Relaxed structures from a DFT study of an adlayer of atomic B on W(110)

They can include metastable forms and reference structures, such as a clean host or a free molecule. Learned potentials proposed many of the starting structures, and made any amorphous part.

A slab (BW64), relaxed in rev-vdW-DF2 with the first 32 atoms held:
65
Lattice="10.9878 0 0 -3.6626 10.3594 0 0 0 22.5" pbc="T T F"
W 0 0 6
W 2.747 0 6
W 5.494 0 6
W 8.241 0 6
W -0.916 2.59 6
W 1.831 2.59 6
W 4.578 2.59 6
W 7.325 2.59 6
W -1.831 5.18 6
W 0.916 5.18 6
W 3.663 5.18 6
W 6.41 5.18 6
W -2.747 7.769 6
W 0 7.769 6
W 2.747 7.769 6
W 5.494 7.769 6
W 0.916 1.295 8.243
W 3.663 1.295 8.243
W 6.41 1.295 8.243
W 9.156 1.295 8.243
W 0 3.885 8.243
W 2.747 3.885 8.243
W 5.494 3.885 8.243
W 8.241 3.885 8.243
W -0.916 6.475 8.243
W 1.831 6.475 8.243
W 4.578 6.475 8.243
W 7.325 6.475 8.243
W -1.831 9.064 8.243
W 0.916 9.064 8.243
W 3.663 9.064 8.243
W 6.41 9.064 8.243
W 2.77 0.033 10.448
W 6.386 5.147 10.448
W -0.916 2.59 10.49
W 1.824 2.604 10.488
W 4.578 2.59 10.489
W 7.332 2.576 10.488
W 0.894 5.195 10.501
W 3.647 5.182 10.488
W 9.146 5.182 10.5
W -2.747 7.769 10.475
W -0.005 7.778 10.5
W 2.747 7.769 10.49
W 5.499 7.761 10.5
W 4.6 10.344 10.501
W -3.653 10.357 10.5
W 1.847 10.357 10.488
W 3.671 1.307 12.637
W 5.485 3.873 12.637
W 0.908 1.33 12.658
W 6.42 1.287 12.656
W 9.173 1.267 12.663
W 8.249 3.849 12.658
W -0.016 3.913 12.663
W 2.736 3.892 12.656
W 7.256 6.376 12.65
W -0.978 6.519 12.743
W 1.799 6.481 12.663
W 4.543 6.47 12.658
W 6.473 9.02 12.743
W 0.951 9.068 12.658
W 3.695 9.058 12.663
W -1.762 9.162 12.65
B -2.747 7.769 13.876

A slab (B3W64), relaxed in rev-vdW-DF2 with the first 32 atoms held:
67
Lattice="10.9878 0 0 -3.6626 10.3594 0 0 0 22.5" pbc="T T F"
W 0 0 6
W 2.747 0 6
W 5.494 0 6
W 8.241 0 6
W -0.916 2.59 6
W 1.831 2.59 6
W 4.578 2.59 6
W 7.325 2.59 6
W -1.831 5.18 6
W 0.916 5.18 6
W 3.663 5.18 6
W 6.41 5.18 6
W -2.747 7.769 6
W 0 7.769 6
W 2.747 7.769 6
W 5.494 7.769 6
W 0.916 1.295 8.243
W 3.663 1.295 8.243
W 6.41 1.295 8.243
W 9.156 1.295 8.243
W 0 3.885 8.243
W 2.747 3.885 8.243
W 5.494 3.885 8.243
W 8.241 3.885 8.243
W -0.916 6.475 8.243
W 1.831 6.475 8.243
W 4.578 6.475 8.243
W 7.325 6.475 8.243
W -1.831 9.064 8.243
W 0.916 9.064 8.243
W 3.663 9.064 8.243
W 6.41 9.064 8.243
W 0.001 0.002 10.519
W 2.767 0.036 10.452
W 5.504 0 10.477
W -0.906 2.597 10.505
W 1.828 2.599 10.485
W 4.578 2.589 10.493
W 7.331 2.586 10.489
W 0.897 5.187 10.503
W 3.649 5.179 10.498
W 6.395 5.159 10.466
W 9.144 5.186 10.503
W 5.489 7.75 10.476
W 0 7.762 10.48
W 2.742 7.769 10.488
W 8.225 7.764 10.476
W 4.586 10.347 10.495
W 3.688 1.309 12.641
W 5.494 3.905 12.645
W 4.563 6.476 12.642
W -1.687 9.092 12.597
W 0.976 9.066 12.649
W 6.395 1.303 12.658
W 9.104 1.326 12.739
W -0.036 3.907 12.656
W 2.723 3.867 12.652
W 8.234 3.892 12.667
W -0.95 6.492 12.733
W 1.801 6.473 12.657
W 7.311 6.46 12.7
W 6.353 9.024 12.742
W 3.647 9.076 12.655
W 0.923 1.24 12.765
B 8.086 8.013 14.016
B 10.379 0.398 14.172
B -3.04 9.722 14.221

A slab (B3W64), relaxed in rev-vdW-DF2 with the first 32 atoms held:
67
Lattice="10.9878 0 0 -3.6626 10.3594 0 0 0 22.5" pbc="T T F"
W 0 0 6
W 2.747 0 6
W 5.494 0 6
W 8.241 0 6
W -0.916 2.59 6
W 1.831 2.59 6
W 4.578 2.59 6
W 7.325 2.59 6
W -1.831 5.18 6
W 0.916 5.18 6
W 3.663 5.18 6
W 6.41 5.18 6
W -2.747 7.769 6
W 0 7.769 6
W 2.747 7.769 6
W 5.494 7.769 6
W 0.916 1.295 8.243
W 3.663 1.295 8.243
W 6.41 1.295 8.243
W 9.156 1.295 8.243
W 0 3.885 8.243
W 2.747 3.885 8.243
W 5.494 3.885 8.243
W 8.241 3.885 8.243
W -0.916 6.475 8.243
W 1.831 6.475 8.243
W 4.578 6.475 8.243
W 7.325 6.475 8.243
W -1.831 9.064 8.243
W 0.916 9.064 8.243
W 3.663 9.064 8.243
W 6.41 9.064 8.243
W 4.555 2.561 10.449
W 6.429 5.21 10.449
W 8.23 0.002 10.496
W 10.978 0.007 10.499
W 1.82 2.578 10.493
W 7.343 2.577 10.472
W 10.066 2.599 10.496
W -1.831 5.187 10.502
W 0.921 5.176 10.505
W 3.666 5.177 10.495
W -2.734 7.782 10.473
W 0.003 7.767 10.49
W 2.752 7.766 10.505
W 5.501 7.784 10.493
W -0.923 10.343 10.473
W 1.825 10.356 10.502
W 5.634 3.785 12.531
W 0.908 1.314 12.649
W -1.838 9.069 12.628
W 6.389 9.065 12.649
W 3.655 1.322 12.7
W 6.417 1.255 12.705
W 9.123 1.319 12.665
W -0.016 3.904 12.675
W 8.281 3.891 12.705
W 2.725 3.956 12.741
W -0.92 6.477 12.674
W 1.77 6.517 12.683
W 4.504 6.471 12.741
W 7.297 6.473 12.7
W 0.912 9.067 12.674
W 3.639 9.072 12.675
B 4.229 2.949 14.041
B 5.954 5.388 14.041
B 4.412 4.649 14.17

A slab (B6W64), relaxed in rev-vdW-DF2 with the first 32 atoms held:
70
Lattice="10.9878 0 0 -3.6626 10.3594 0 0 0 22.5" pbc="T T F"
W 0 0 6
W 2.747 0 6
W 5.494 0 6
W 8.241 0 6
W -0.916 2.59 6
W 1.831 2.59 6
W 4.578 2.59 6
W 7.325 2.59 6
W -1.831 5.18 6
W 0.916 5.18 6
W 3.663 5.18 6
W 6.41 5.18 6
W -2.747 7.769 6
W 0 7.769 6
W 2.747 7.769 6
W 5.494 7.769 6
W 0.916 1.295 8.243
W 3.663 1.295 8.243
W 6.41 1.295 8.243
W 9.156 1.295 8.243
W 0 3.885 8.243
W 2.747 3.885 8.243
W 5.494 3.885 8.243
W 8.241 3.885 8.243
W -0.916 6.475 8.243
W 1.831 6.475 8.243
W 4.578 6.475 8.243
W 7.325 6.475 8.243
W -1.831 9.064 8.243
W 0.916 9.064 8.243
W 3.663 9.064 8.243
W 6.41 9.064 8.243
W 0.003 0.023 10.484
W 2.746 0.003 10.488
W 8.256 0.022 10.478
W -0.91 2.598 10.5
W 1.835 2.587 10.505
W 4.575 2.59 10.488
W 7.346 2.6 10.484
W 0.91 5.172 10.5
W 3.642 5.17 10.484
W 6.412 5.179 10.488
W 9.153 5.182 10.505
W -0.003 7.747 10.484
W 2.732 7.748 10.478
W -2.746 7.767 10.488
W 5.49 7.772 10.477
W 1.836 10.356 10.478
W 3.663 9.065 12.626
W 0.923 1.28 12.652
W 3.62 1.325 12.704
W 6.329 1.353 12.687
W 0 3.885 12.65
W 2.764 3.883 12.652
W 5.494 3.885 12.656
W 8.225 3.887 12.652
W 4.66 6.417 12.687
W 7.369 6.444 12.704
W -0.923 6.49 12.652
W 6.492 9.007 12.688
W -1.831 9.065 12.656
W 0.834 9.122 12.687
W 9.092 1.203 12.783
W 1.897 6.567 12.782
B 5.096 8.052 14.18
B 2.231 10.078 14.18
B 7.499 0.375 14.255
B 3.489 7.395 14.255
B 2.147 8.344 14.255
B 5.179 9.785 14.255

A slab (B6W64), relaxed in rev-vdW-DF2 with the first 32 atoms held:
70
Lattice="10.9878 0 0 -3.6626 10.3594 0 0 0 22.5" pbc="T T F"
W 0 0 6
W 2.747 0 6
W 5.494 0 6
W 8.241 0 6
W -0.916 2.59 6
W 1.831 2.59 6
W 4.578 2.59 6
W 7.325 2.59 6
W -1.831 5.18 6
W 0.916 5.18 6
W 3.663 5.18 6
W 6.41 5.18 6
W -2.747 7.769 6
W 0 7.769 6
W 2.747 7.769 6
W 5.494 7.769 6
W 0.916 1.295 8.243
W 3.663 1.295 8.243
W 6.41 1.295 8.243
W 9.156 1.295 8.243
W 0 3.885 8.243
W 2.747 3.885 8.243
W 5.494 3.885 8.243
W 8.241 3.885 8.243
W -0.916 6.475 8.243
W 1.831 6.475 8.243
W 4.578 6.475 8.243
W 7.325 6.475 8.243
W -1.831 9.064 8.243
W 0.916 9.064 8.243
W 3.663 9.064 8.243
W 6.41 9.064 8.243
W 0.035 0.04 10.454
W 2.766 0.028 10.469
W -0.906 2.595 10.507
W 1.834 2.602 10.491
W 4.581 2.585 10.499
W 7.324 2.588 10.498
W 0.894 5.182 10.51
W 3.644 5.154 10.476
W 6.383 5.168 10.489
W 9.137 5.186 10.519
W 2.742 7.748 10.48
W 5.467 7.734 10.454
W -2.74 7.757 10.481
W 0.009 7.76 10.485
W 1.849 10.351 10.493
W 4.589 10.355 10.499
W 6.503 9.046 12.508
W 3.661 1.289 12.642
W 2.728 3.874 12.641
W -1.677 9.039 12.643
W 6.379 1.315 12.676
W 9.077 1.321 12.749
W -0.028 3.873 12.665
W 5.494 3.906 12.663
W 8.22 3.894 12.682
W -0.925 6.464 12.74
W 1.82 6.491 12.652
W 4.59 6.511 12.707
W 0.966 9.063 12.662
W 3.667 9.1 12.748
W 0.859 1.214 12.787
W 7.321 6.455 12.765
B 5.176 8.116 14.188
B 7.985 8.08 14.174
B 10.308 0.311 14.298
B -2.973 9.751 14.285
B 5.161 9.839 14.268
B 6.578 8.95 14.803

A slab (B9W64), relaxed in rev-vdW-DF2 with the first 32 atoms held:
73
Lattice="10.9878 0 0 -3.6626 10.3594 0 0 0 22.5" pbc="T T F"
W 0 0 6
W 2.747 0 6
W 5.494 0 6
W 8.241 0 6
W -0.916 2.59 6
W 1.831 2.59 6
W 4.578 2.59 6
W 7.325 2.59 6
W -1.831 5.18 6
W 0.916 5.18 6
W 3.663 5.18 6
W 6.41 5.18 6
W -2.747 7.769 6
W 0 7.769 6
W 2.747 7.769 6
W 5.494 7.769 6
W 0.916 1.295 8.243
W 3.663 1.295 8.243
W 6.41 1.295 8.243
W 9.156 1.295 8.243
W 0 3.885 8.243
W 2.747 3.885 8.243
W 5.494 3.885 8.243
W 8.241 3.885 8.243
W -0.916 6.475 8.243
W 1.831 6.475 8.243
W 4.578 6.475 8.243
W 7.325 6.475 8.243
W -1.831 9.064 8.243
W 0.916 9.064 8.243
W 3.663 9.064 8.243
W 6.41 9.064 8.243
W 0.912 5.13 10.441
W 6.434 5.233 10.443
W 5.467 0.012 10.522
W 8.221 0.042 10.471
W 1.861 2.558 10.491
W 4.591 2.59 10.515
W 7.318 2.622 10.523
W 10.069 2.589 10.487
W -1.824 5.193 10.506
W 3.708 5.165 10.496
W 0.005 7.74 10.523
W 2.747 7.785 10.473
W 5.477 7.777 10.486
W 8.232 7.754 10.483
W -0.921 10.326 10.473
W 7.312 10.356 10.476
W 0.028 3.858 12.642
W 1.932 6.241 12.578
W 0.754 1.316 12.69
W 6.352 1.334 12.68
W 9.056 1.323 12.698
W 2.807 3.735 12.663
W 8.355 3.917 12.665
W 5.714 4.217 12.665
W 4.543 6.609 12.733
W -1.867 8.99 12.663
W 3.633 9.1 12.706
W 6.294 9.129 12.669
W 3.424 1.002 12.838
W -0.765 6.424 12.836
W 7.376 6.58 12.779
W 0.985 8.99 12.823
B 4.632 2.603 13.393
B 2.556 7.715 14.033
B 0.932 7.226 14.224
B -3.349 10.031 14.205
B 1.857 0.344 14.313
B -2.133 7.362 14.306
B 7.535 8.316 14.269
B -0.523 8.074 14.428
B -0.47 9.764 14.382

A slab (B9W64), relaxed in rev-vdW-DF2 with the first 32 atoms held:
73
Lattice="10.9878 0 0 -3.6626 10.3594 0 0 0 22.5" pbc="T T F"
W 0 0 6
W 2.747 0 6
W 5.494 0 6
W 8.241 0 6
W -0.916 2.59 6
W 1.831 2.59 6
W 4.578 2.59 6
W 7.325 2.59 6
W -1.831 5.18 6
W 0.916 5.18 6
W 3.663 5.18 6
W 6.41 5.18 6
W -2.747 7.769 6
W 0 7.769 6
W 2.747 7.769 6
W 5.494 7.769 6
W 0.916 1.295 8.243
W 3.663 1.295 8.243
W 6.41 1.295 8.243
W 9.156 1.295 8.243
W 0 3.885 8.243
W 2.747 3.885 8.243
W 5.494 3.885 8.243
W 8.241 3.885 8.243
W -0.916 6.475 8.243
W 1.831 6.475 8.243
W 4.578 6.475 8.243
W 7.325 6.475 8.243
W -1.831 9.064 8.243
W 0.916 9.064 8.243
W 3.663 9.064 8.243
W 6.41 9.064 8.243
W 0.893 5.148 10.444
W 0.003 0.001 10.48
W 2.773 0.015 10.473
W 5.491 0.012 10.506
W 8.246 0.028 10.466
W 1.855 2.587 10.475
W 4.59 2.595 10.488
W 7.322 2.601 10.507
W 10.064 2.599 10.492
W 3.684 5.168 10.48
W 6.398 5.182 10.506
W 9.132 5.197 10.518
W 8.221 7.744 10.481
W -0.005 7.764 10.527
W 2.753 7.78 10.473
W 5.485 7.755 10.503
W 6.391 1.291 12.649
W 2.766 3.782 12.648
W -0.014 3.868 12.647
W 1.922 6.279 12.578
W -1.815 9.055 12.612
W 9.081 1.338 12.695
W 0.804 1.355 12.675
W 5.488 3.914 12.656
W 8.253 3.924 12.667
W 4.582 6.509 12.729
W 3.668 9.08 12.713
W 6.322 9.154 12.678
W 3.58 1.202 12.793
W -0.756 6.441 12.832
W 7.382 6.599 12.806
W 1.013 9.042 12.821
B 2.559 7.746 14.043
B 0.947 7.252 14.25
B -3.283 10.094 14.218
B 1.938 0.43 14.305
B -2.084 7.436 14.329
B 7.583 8.391 14.313
B -0.385 9.87 14.342
B -0.481 8.129 14.452
B -1.891 9.117 14.898

A slab (B9W64), relaxed in rev-vdW-DF2 with the first 32 atoms held:
73
Lattice="10.9878 0 0 -3.6626 10.3594 0 0 0 22.5" pbc="T T F"
W 0 0 6
W 2.747 0 6
W 5.494 0 6
W 8.241 0 6
W -0.916 2.59 6
W 1.831 2.59 6
W 4.578 2.59 6
W 7.325 2.59 6
W -1.831 5.18 6
W 0.916 5.18 6
W 3.663 5.18 6
W 6.41 5.18 6
W -2.747 7.769 6
W 0 7.769 6
W 2.747 7.769 6
W 5.494 7.769 6
W 0.916 1.295 8.243
W 3.663 1.295 8.243
W 6.41 1.295 8.243
W 9.156 1.295 8.243
W 0 3.885 8.243
W 2.747 3.885 8.243
W 5.494 3.885 8.243
W 8.241 3.885 8.243
W -0.916 6.475 8.243
W 1.831 6.475 8.243
W 4.578 6.475 8.243
W 7.325 6.475 8.243
W -1.831 9.064 8.243
W 0.916 9.064 8.243
W 3.663 9.064 8.243
W 6.41 9.064 8.243
W 6.415 5.217 10.443
W 8.215 7.737 10.446
W 5.472 0.007 10.527
W 8.232 0.045 10.458
W 10.985 -0.001 10.493
W -0.911 2.583 10.489
W 1.858 2.561 10.505
W 4.587 2.594 10.526
W 7.313 2.618 10.521
W 0.918 5.14 10.46
W 3.68 5.173 10.524
W 9.154 5.175 10.481
W 0.004 7.747 10.522
W 2.738 7.768 10.486
W 5.482 7.783 10.475
W -0.904 10.348 10.452
W -1.872 8.998 12.592
W 0.778 1.316 12.736
W 6.359 1.347 12.677
W 9.076 1.347 12.684
W 2.798 3.796 12.669
W 0.037 3.863 12.661
W 8.35 3.917 12.656
W 5.711 4.219 12.68
W 1.868 6.312 12.711
W -0.828 6.377 12.723
W 4.534 6.607 12.732
W 6.31 9.15 12.676
W 3.685 9.168 12.672
W 3.466 0.925 12.836
W 7.367 6.587 12.774
W 1.037 8.839 12.896
B 4.59 2.591 13.33
B 2.863 7.711 13.951
B -3.287 9.982 14.247
B -2.093 7.306 14.318
B -0.545 7.983 14.292
B 7.552 8.283 14.305
B 1.923 0.28 14.36
B -0.393 9.663 14.388
B -1.925 8.97 14.874

A slab (B9W64), relaxed in rev-vdW-DF2 with the first 32 atoms held:
73
Lattice="10.9878 0 0 -3.6626 10.3594 0 0 0 22.5" pbc="T T F"
W 0 0 6
W 2.747 0 6
W 5.494 0 6
W 8.241 0 6
W -0.916 2.59 6
W 1.831 2.59 6
W 4.578 2.59 6
W 7.325 2.59 6
W -1.831 5.18 6
W 0.916 5.18 6
W 3.663 5.18 6
W 6.41 5.18 6
W -2.747 7.769 6
W 0 7.769 6
W 2.747 7.769 6
W 5.494 7.769 6
W 0.916 1.295 8.243
W 3.663 1.295 8.243
W 6.41 1.295 8.243
W 9.156 1.295 8.243
W 0 3.885 8.243
W 2.747 3.885 8.243
W 5.494 3.885 8.243
W 8.241 3.885 8.243
W -0.916 6.475 8.243
W 1.831 6.475 8.243
W 4.578 6.475 8.243
W 7.325 6.475 8.243
W -1.831 9.064 8.243
W 0.916 9.064 8.243
W 3.663 9.064 8.243
W 6.41 9.064 8.243
W 0 0.002 10.485
W 5.502 0.01 10.524
W 8.246 0.014 10.511
W 1.83 2.588 10.487
W 4.594 2.603 10.49
W 7.33 2.588 10.488
W 10.054 2.579 10.491
W 0.912 5.179 10.487
W 3.663 5.175 10.479
W 6.408 5.154 10.487
W 9.143 5.157 10.494
W -2.746 7.767 10.464
W 0.011 7.783 10.458
W 2.747 7.778 10.485
W 5.493 7.775 10.484
W -0.896 10.352 10.474
W 9.201 1.269 12.648
W 5.477 3.91 12.649
W -0.905 6.53 12.627
W 0.886 1.307 12.683
W 3.6 1.327 12.678
W 6.347 1.29 12.748
W 0.074 3.825 12.694
W 2.779 3.867 12.695
W 1.932 6.387 12.707
W 4.594 6.455 12.66
W 7.252 6.532 12.676
W 3.751 9.016 12.727
W -1.912 9.135 12.681
W 6.402 9.08 12.702
W 8.292 3.978 12.778
W 0.973 8.876 12.825
B -1.1 4.818 14.246
B 0.499 5.461 14.187
B -2.347 7.477 14.194
B 2.511 9.935 14.18
B -0.478 10.054 14.155
B 4.768 0.363 14.255
B 8.55 5.76 14.255
B 0.557 7.155 14.298
B -0.739 8.241 14.378

A slab (B12W64), relaxed in rev-vdW-DF2 with the first 32 atoms held:
76
Lattice="10.9878 0 0 -3.6626 10.3594 0 0 0 22.5" pbc="T T F"
W 0 0 6
W 2.747 0 6
W 5.494 0 6
W 8.241 0 6
W -0.916 2.59 6
W 1.831 2.59 6
W 4.578 2.59 6
W 7.325 2.59 6
W -1.831 5.18 6
W 0.916 5.18 6
W 3.663 5.18 6
W 6.41 5.18 6
W -2.747 7.769 6
W 0 7.769 6
W 2.747 7.769 6
W 5.494 7.769 6
W 0.916 1.295 8.243
W 3.663 1.295 8.243
W 6.41 1.295 8.243
W 9.156 1.295 8.243
W 0 3.885 8.243
W 2.747 3.885 8.243
W 5.494 3.885 8.243
W 8.241 3.885 8.243
W -0.916 6.475 8.243
W 1.831 6.475 8.243
W 4.578 6.475 8.243
W 7.325 6.475 8.243
W -1.831 9.064 8.243
W 0.916 9.064 8.243
W 3.663 9.064 8.243
W 6.41 9.064 8.243
W 8.242 0.003 10.432
W 0.002 0.007 10.462
W -0.916 2.594 10.473
W 1.824 2.599 10.49
W 4.568 2.594 10.495
W 7.326 2.592 10.47
W -1.828 5.198 10.499
W 0.928 5.175 10.505
W 3.649 5.191 10.486
W 6.406 5.183 10.492
W 0.01 7.739 10.521
W -2.74 7.773 10.497
W 2.737 7.763 10.5
W 5.489 7.775 10.477
W 1.828 10.35 10.478
W -0.912 10.355 10.496
W 9.113 1.229 12.635
W 0.998 1.252 12.698
W 3.665 1.285 12.739
W 6.302 1.37 12.689
W 2.827 3.823 12.679
W -0.212 3.873 12.746
W 5.486 3.897 12.71
W 8.108 3.94 12.702
W 4.657 6.438 12.679
W -0.976 6.513 12.675
W 7.349 6.482 12.717
W 6.526 9.015 12.695
W -1.811 9.052 12.71
W 0.843 9.117 12.706
W 3.733 9.163 12.652
W 1.929 6.523 12.918
B 1.317 3.007 14.146
B 1.38 4.696 14.07
B 10.537 0.321 14.214
B 7.723 2.268 14.197
B 5.114 8.09 14.191
B 2.263 10.085 14.197
B 9.281 2.904 14.278
B 3.545 7.46 14.282
B 2.187 8.386 14.275
B 7.535 0.515 14.413
B -0.265 2.063 14.366
B 5.305 9.88 14.419

A slab (B12W64), relaxed in rev-vdW-DF2 with the first 32 atoms held:
76
Lattice="10.9878 0 0 -3.6626 10.3594 0 0 0 22.5" pbc="T T F"
W 0 0 6
W 2.747 0 6
W 5.494 0 6
W 8.241 0 6
W -0.916 2.59 6
W 1.831 2.59 6
W 4.578 2.59 6
W 7.325 2.59 6
W -1.831 5.18 6
W 0.916 5.18 6
W 3.663 5.18 6
W 6.41 5.18 6
W -2.747 7.769 6
W 0 7.769 6
W 2.747 7.769 6
W 5.494 7.769 6
W 0.916 1.295 8.243
W 3.663 1.295 8.243
W 6.41 1.295 8.243
W 9.156 1.295 8.243
W 0 3.885 8.243
W 2.747 3.885 8.243
W 5.494 3.885 8.243
W 8.241 3.885 8.243
W -0.916 6.475 8.243
W 1.831 6.475 8.243
W 4.578 6.475 8.243
W 7.325 6.475 8.243
W -1.831 9.064 8.243
W 0.916 9.064 8.243
W 3.663 9.064 8.243
W 6.41 9.064 8.243
W -0.004 0.019 10.479
W 2.756 0 10.484
W 5.5 0.006 10.544
W 8.234 0.002 10.541
W 1.84 2.61 10.46
W 4.587 2.601 10.484
W 7.344 2.575 10.504
W 10.062 2.586 10.481
W 6.414 5.143 10.479
W 0.914 5.193 10.489
W 3.664 5.183 10.483
W 9.147 5.156 10.495
W 5.486 7.75 10.453
W -2.736 7.761 10.456
W 0.01 7.8 10.473
W 2.741 7.793 10.488
W 5.46 3.919 12.646
W 4.609 6.437 12.644
W -0.882 6.541 12.629
W 6.446 8.959 12.627
W 0.883 1.311 12.728
W 3.563 1.339 12.658
W 0.069 3.835 12.672
W 2.754 3.872 12.685
W 1.945 6.404 12.706
W 7.271 6.461 12.67
W -1.915 9.135 12.723
W 9.118 1.336 12.775
W 6.293 1.367 12.774
W 8.3 3.989 12.801
W 3.784 8.986 12.783
W 1.019 8.901 12.898
B 10.649 0.165 14.066
B 0.526 5.453 14.189
B -2.308 7.438 14.209
B -0.502 10.057 14.153
B 4.686 0.391 14.269
B 7.645 0.364 14.274
B -1.068 4.819 14.265
B 8.574 5.744 14.279
B 0.578 7.151 14.327
B 2.477 10.048 14.299
B 5.42 10.004 14.283
B -0.726 8.225 14.403

A slab (B12W64), relaxed in rev-vdW-DF2 with the first 32 atoms held:
76
Lattice="10.9878 0 0 -3.6626 10.3594 0 0 0 22.5" pbc="T T F"
W 0 0 6
W 2.747 0 6
W 5.494 0 6
W 8.241 0 6
W -0.916 2.59 6
W 1.831 2.59 6
W 4.578 2.59 6
W 7.325 2.59 6
W -1.831 5.18 6
W 0.916 5.18 6
W 3.663 5.18 6
W 6.41 5.18 6
W -2.747 7.769 6
W 0 7.769 6
W 2.747 7.769 6
W 5.494 7.769 6
W 0.916 1.295 8.243
W 3.663 1.295 8.243
W 6.41 1.295 8.243
W 9.156 1.295 8.243
W 0 3.885 8.243
W 2.747 3.885 8.243
W 5.494 3.885 8.243
W 8.241 3.885 8.243
W -0.916 6.475 8.243
W 1.831 6.475 8.243
W 4.578 6.475 8.243
W 7.325 6.475 8.243
W -1.831 9.064 8.243
W 0.916 9.064 8.243
W 3.663 9.064 8.243
W 6.41 9.064 8.243
W -2.727 7.796 10.44
W 8.234 -0.001 10.493
W 1.832 2.587 10.492
W 4.584 2.583 10.479
W 7.305 2.61 10.508
W 10.052 2.605 10.51
W 0.924 5.178 10.494
W 3.704 5.168 10.504
W 6.412 5.163 10.478
W 9.149 5.162 10.509
W -0.013 7.784 10.455
W 2.758 7.752 10.503
W 5.476 7.787 10.493
W -0.923 10.348 10.452
W 1.833 10.34 10.493
W 7.316 10.356 10.48
W 3.644 1.212 12.634
W -0.84 6.463 12.633
W 7.265 6.661 12.569
W 6.486 1.229 12.694
W 0.825 1.333 12.706
W 9.156 1.316 12.671
W 2.685 3.911 12.709
W 1.902 6.429 12.65
W 4.589 6.457 12.734
W 0.965 8.944 12.698
W 3.684 9.004 12.715
W 6.342 9.151 12.669
W 0.01 3.861 12.816
W -1.869 9.173 12.788
W 5.448 3.735 12.886
W 8.302 3.94 12.853
B 6.676 5.129 13.998
B 5.073 0.219 14.199
B 2.214 2.282 14.209
B -2.34 7.508 14.172
B 2.161 0.57 14.315
B 5.148 1.923 14.286
B 3.813 2.883 14.289
B -1.144 4.957 14.35
B 8.325 5.795 14.352
B -0.691 8.049 14.411
B -0.228 9.838 14.419
B -1.18 6.531 14.96

A slab (B12W64), relaxed in rev-vdW-DF2 with the first 32 atoms held:
76
Lattice="10.9878 0 0 -3.6626 10.3594 0 0 0 22.5" pbc="T T F"
W 0 0 6
W 2.747 0 6
W 5.494 0 6
W 8.241 0 6
W -0.916 2.59 6
W 1.831 2.59 6
W 4.578 2.59 6
W 7.325 2.59 6
W -1.831 5.18 6
W 0.916 5.18 6
W 3.663 5.18 6
W 6.41 5.18 6
W -2.747 7.769 6
W 0 7.769 6
W 2.747 7.769 6
W 5.494 7.769 6
W 0.916 1.295 8.243
W 3.663 1.295 8.243
W 6.41 1.295 8.243
W 9.156 1.295 8.243
W 0 3.885 8.243
W 2.747 3.885 8.243
W 5.494 3.885 8.243
W 8.241 3.885 8.243
W -0.916 6.475 8.243
W 1.831 6.475 8.243
W 4.578 6.475 8.243
W 7.325 6.475 8.243
W -1.831 9.064 8.243
W 0.916 9.064 8.243
W 3.663 9.064 8.243
W 6.41 9.064 8.243
W 2.764 0.026 10.437
W 8.231 7.732 10.43
W 5.508 0.001 10.48
W 10.965 0.018 10.478
W -0.893 2.604 10.513
W 1.832 2.618 10.509
W 4.586 2.608 10.473
W 7.332 2.582 10.474
W -1.811 5.18 10.501
W 0.9 5.185 10.521
W 3.655 5.185 10.512
W 6.388 5.161 10.469
W 5.488 7.748 10.498
W 0.012 7.753 10.499
W 2.736 7.776 10.522
W 4.573 10.338 10.473
W -1.883 9.066 12.489
W 9.106 1.246 12.647
W 3.62 1.346 12.719
W 6.302 1.311 12.712
W 2.764 3.866 12.678
W 5.457 3.887 12.674
W 8.167 3.925 12.658
W 4.65 6.427 12.706
W 7.335 6.44 12.678
W 1.934 6.472 12.745
W 0.862 9.209 12.743
W 0.995 1.223 12.784
W -0.077 3.77 12.806
W -0.807 6.522 12.822
W 3.882 8.994 12.779
W 6.54 8.977 12.792
B -2.415 7.59 14.007
B -0.808 10.134 14.037
B 10.53 0.337 14.233
B 7.725 2.309 14.178
B 2.241 8.205 14.203
B 2.45 9.909 14.181
B -0.358 2.038 14.304
B 9.295 2.973 14.278
B 0.683 7.502 14.282
B -0.794 8.366 14.315
B 5.338 10.018 14.343
B 7.572 0.511 14.385

A slab (B16W64), relaxed in rev-vdW-DF2 with the first 32 atoms held:
80
Lattice="10.9878 0 0 -3.6626 10.3594 0 0 0 22.5" pbc="T T F"
W 0 0 6
W 2.747 0 6
W 5.494 0 6
W 8.241 0 6
W -0.916 2.59 6
W 1.831 2.59 6
W 4.578 2.59 6
W 7.325 2.59 6
W -1.831 5.18 6
W 0.916 5.18 6
W 3.663 5.18 6
W 6.41 5.18 6
W -2.747 7.769 6
W 0 7.769 6
W 2.747 7.769 6
W 5.494 7.769 6
W 0.916 1.295 8.243
W 3.663 1.295 8.243
W 6.41 1.295 8.243
W 9.156 1.295 8.243
W 0 3.885 8.243
W 2.747 3.885 8.243
W 5.494 3.885 8.243
W 8.241 3.885 8.243
W -0.916 6.475 8.243
W 1.831 6.475 8.243
W 4.578 6.475 8.243
W 7.325 6.475 8.243
W -1.831 9.064 8.243
W 0.916 9.064 8.243
W 3.663 9.064 8.243
W 6.41 9.064 8.243
W 2.746 0 10.507
W 5.495 -0.001 10.48
W 8.24 0 10.483
W 10.986 0.001 10.479
W -0.916 2.59 10.483
W 1.829 2.591 10.48
W 4.577 2.59 10.507
W 7.326 2.589 10.479
W -1.83 5.179 10.479
W 0.915 5.18 10.483
W 3.66 5.181 10.479
W 6.409 5.18 10.507
W -2.748 7.77 10.507
W 0.001 7.769 10.479
W 2.746 7.77 10.483
W 5.492 7.771 10.479
W 1.003 1.233 12.698
W 9.156 1.295 12.681
W 6.321 1.357 12.697
W 2.833 3.823 12.697
W -0.001 3.885 12.682
W 8.152 3.947 12.698
W 4.665 6.413 12.697
W -1.005 6.537 12.696
W 1.83 6.475 12.682
W 6.496 9.003 12.698
W 0.827 9.127 12.698
W 3.662 9.065 12.682
W 3.662 1.296 12.763
W 5.493 3.885 12.763
W 7.324 6.475 12.763
W -1.832 9.065 12.764
B 10.549 0.31 14.214
B 7.762 2.28 14.213
B 1.393 2.9 14.214
B -1.395 4.871 14.213
B 3.223 5.489 14.213
B 0.435 7.462 14.213
B 5.056 8.079 14.213
B 2.268 10.05 14.214
B 7.53 0.502 14.442
B -0.206 2.088 14.441
B 9.36 3.092 14.441
B 1.625 4.677 14.441
B 0.202 5.683 14.441
B 3.456 7.267 14.441
B 2.035 8.274 14.441
B 5.289 9.857 14.442
